Relaxed structures: I41/a BaAu2O4(112) on F-43m HoAuSn(110)

1 cell of BaAu2O4(112) on 2 of HoAuSn(110), with [11-1] along [001]; the film is strained by +3.3% and −3.3% in the plane and +0.5% along its normal. The learned potential PET-MAD placed the film on the substrate, for up to three pairs of terminations. DFT then relaxed up to 6 Å on each side of the interface, with the rest of the substrate held and the rest of the film rigid, and the same atoms of each slab alone.

The interface (44 Au, 12 Ba, 20 Ho, 48 O and 20 Sn atoms), relaxed in r2SCAN+rVV10:
144
Lattice="0 6.6378 0 -9.3873 0 0 0 0 57.6" pbc="T T F"
Sn -7.042 6.595 7.126
Sn -2.348 6.595 7.126
Au -4.695 1.532 7.31
Au -0.001 1.532 7.31
Ho -7.044 3.34 7.333
Ho -2.35 3.34 7.333
Ho -4.693 0.022 9.653
Ho 0 0.022 9.653
Sn -4.694 3.345 9.66
Sn 0 3.345 9.66
Au -7.04 5.004 9.684
Au -2.346 5.004 9.684
Sn -7.04 0 12.046
Sn -2.347 0 12.046
Au -4.694 1.659 12.046
Au 0 1.659 12.046
Ho -7.04 3.319 12.046
Ho -2.347 3.319 12.046
Ho -4.694 0 14.393
Ho 0 0 14.393
Sn -4.694 3.319 14.393
Sn 0 3.319 14.393
Au -7.04 4.978 14.393
Au -2.347 4.978 14.393
Sn -7.04 0 16.74
Sn -2.347 0 16.74
Au -4.694 1.659 16.74
Au 0 1.659 16.74
Ho -7.04 3.319 16.74
Ho -2.347 3.319 16.74
Ho -4.694 0 19.087
Ho 0 0 19.087
Sn -4.694 3.319 19.087
Sn 0 3.319 19.087
Au -7.04 4.978 19.087
Au -2.347 4.978 19.087
Sn -7.04 0 21.433
Sn -2.347 0 21.433
Au -4.694 1.659 21.433
Au 0 1.659 21.433
Ho -7.04 3.319 21.433
Ho -2.347 3.319 21.433
Ho -4.694 0 23.78
Ho 0 0 23.78
Sn -4.694 3.319 23.78
Sn 0 3.319 23.78
Au -7.04 4.978 23.78
Au -2.347 4.978 23.78
Sn -2.367 0.149 26.024
Ho -7.062 3.24 26.011
Au -0.021 1.612 26.117
Au -4.692 1.683 26.126
Sn -7.024 0.015 26.188
Ho -2.336 3.406 26.333
Au -3.197 5.503 28.168
Au -7.199 4.822 28.282
Sn -9.191 3.097 28.408
Sn -4.85 3.398 28.369
Ho -0.32 6.444 28.678
O -8.312 1.447 29.587
Ho -6.315 0.552 29.691
Au -1.859 3.698 29.845
O -4.929 2.067 29.939
O -0.876 0.07 30.703
Au -9.351 1.775 31.384
Au -9.14 5.076 31.373
O -2.985 4.163 31.617
O -5.984 6.408 31.578
Ba -3.261 0.378 31.778
Ba -5.643 3.777 31.878
O -8.288 3.335 32.014
O -1.343 2 32.801
Au -2.002 3.835 33.342
Au -6.657 0.546 33.355
O -4.924 1.626 33.364
O -8.289 6.082 33.376
O -2.602 5.637 33.944
O -5.098 4.088 34.382
O -7.378 1.426 34.982
Ba -0.691 0.699 35.061
Au -4.262 2.423 35.085
O -1.123 3.434 35.117
Ba -7.837 4.088 35.063
Au -4.256 5.747 35.083
O -3.434 0.765 35.824
O -5.922 5.819 36.161
Au -6.585 0.968 36.77
O -3.63 3.275 36.772
Au -1.895 4.295 36.77
O -0.15 5.301 36.773
O -7.247 2.756 37.383
O -0.353 1.174 37.716
O -2.67 5.156 38.405
Ba -3.052 1.194 38.48
Au -8.935 2.834 38.478
Ba -5.427 4.478 38.482
Au -8.93 6.154 38.482
O -5.81 0.512 38.562
O -8.127 4.492 39.246
O -1.228 2.908 39.583
O -8.324 0.365 40.194
Au -6.588 1.384 40.192
O -4.843 2.391 40.195
Au -1.892 4.695 40.193
O -2.553 6.483 40.805
O -5.047 4.901 41.138
O -7.363 2.246 41.827
Ba -0.733 1.568 41.904
Au -4.237 3.243 41.904
Ba -7.746 4.921 41.902
Au -4.241 6.561 41.901
O -1.117 4.239 41.984
O -3.434 1.581 42.668
O -5.922 6.636 43.005
Au -6.585 1.785 43.615
O -3.63 4.092 43.616
Au -1.895 5.112 43.614
O -0.15 6.118 43.617
O -7.247 3.572 44.227
O -0.353 1.991 44.56
Au -8.927 0.325 45.333
Au -8.915 3.649 45.349
Ba -5.387 5.334 45.33
O -2.667 5.947 45.267
O -5.823 1.336 45.407
Ba -3.013 2.035 45.356
O -8.088 5.313 46.095
O -1.143 3.725 46.537
O -4.912 3.252 46.941
O -8.33 1.163 47.044
Au -6.661 2.281 46.965
Au -1.749 5.582 47.04
O -2.442 0.73 47.6
O -4.77 5.662 48.063
O -7.457 3.233 48.592
Au -4.054 3.891 48.733
O -0.798 5.233 48.804
Ba -7.401 5.757 48.795
Ba -0.688 2.315 48.856
Au -3.923 0.587 48.975
O -0.493 6.366 49.551
O -3.227 2.341 49.661
Au -6.406 2.022 49.812
O -5.338 0.47 50.386

The strained slab of I41/a BaAu2O4(112) alone (24 Au, 12 Ba and 48 O atoms), relaxed in r2SCAN+rVV10:
84
Lattice="0 6.6378 0 -9.3873 0 0 0 0 33.6" pbc="T T F"
O -3.296 2.533 6.616
Au -1.763 3.674 7.062
O -7.506 1.71 7.296
O -0.604 0.219 7.598
Ba -5.665 3.534 8.142
Ba -3.24 0.423 8.243
Au -9.125 1.881 8.271
Au -9.232 5.191 8.294
O -2.956 4.369 8.466
O -5.775 6.105 8.523
O -8.372 3.549 9.031
O -1.421 2.041 9.453
Au -6.564 0.437 10.014
O -4.908 1.605 9.997
O -8.289 6.119 10.017
Au -2.006 3.845 10.129
O -2.557 5.661 10.709
O -5.063 4.084 10.945
O -7.345 1.427 11.614
Ba -0.698 0.716 11.698
Au -4.273 2.423 11.716
Ba -7.748 4.075 11.694
Au -4.266 5.744 11.731
O -1.11 3.396 11.836
O -3.455 0.763 12.482
O -5.943 5.818 12.819
Au -6.607 0.967 13.428
O -3.652 3.274 13.429
Au -1.916 4.294 13.428
O -0.171 5.3 13.431
O -7.269 2.754 14.041
O -0.375 1.173 14.374
Ba -3.074 1.193 15.138
Au -8.957 2.833 15.136
Ba -5.449 4.477 15.14
O -2.691 5.155 15.063
Au -8.952 6.152 15.14
O -5.832 0.511 15.22
O -8.149 4.491 15.904
O -1.25 2.907 16.241
Au -6.61 1.383 16.85
O -8.346 0.364 16.852
O -4.865 2.39 16.853
Au -1.913 4.694 16.85
O -2.575 6.482 17.463
O -5.068 4.9 17.796
O -7.385 2.245 18.485
Ba -0.755 1.567 18.562
Au -4.258 3.242 18.562
O -1.138 4.238 18.642
Ba -7.767 4.92 18.56
Au -4.263 6.56 18.558
O -3.455 1.58 19.326
O -5.943 6.635 19.663
Au -6.607 1.783 20.272
O -3.652 4.091 20.274
Au -1.916 5.11 20.272
O -0.171 6.117 20.275
O -7.269 3.571 20.885
O -0.375 1.989 21.218
O -2.688 5.946 21.925
Au -8.949 0.324 21.991
Ba -3.035 2.034 22.013
Au -8.937 3.648 22.006
Ba -5.409 5.333 21.988
O -5.845 1.335 22.065
O -8.11 5.312 22.752
O -1.164 3.724 23.195
Au -6.683 2.28 23.622
O -4.934 3.251 23.599
O -8.351 1.162 23.702
Au -1.771 5.58 23.698
O -2.463 0.729 24.258
O -4.792 5.661 24.721
O -7.479 3.232 25.249
Au -4.076 3.89 25.391
Ba -0.71 2.314 25.514
O -0.82 5.232 25.461
Ba -7.423 5.756 25.453
Au -3.944 0.586 25.633
O -0.514 6.365 26.208
O -3.249 2.34 26.318
Au -6.427 2.02 26.47
O -5.36 0.469 27.044
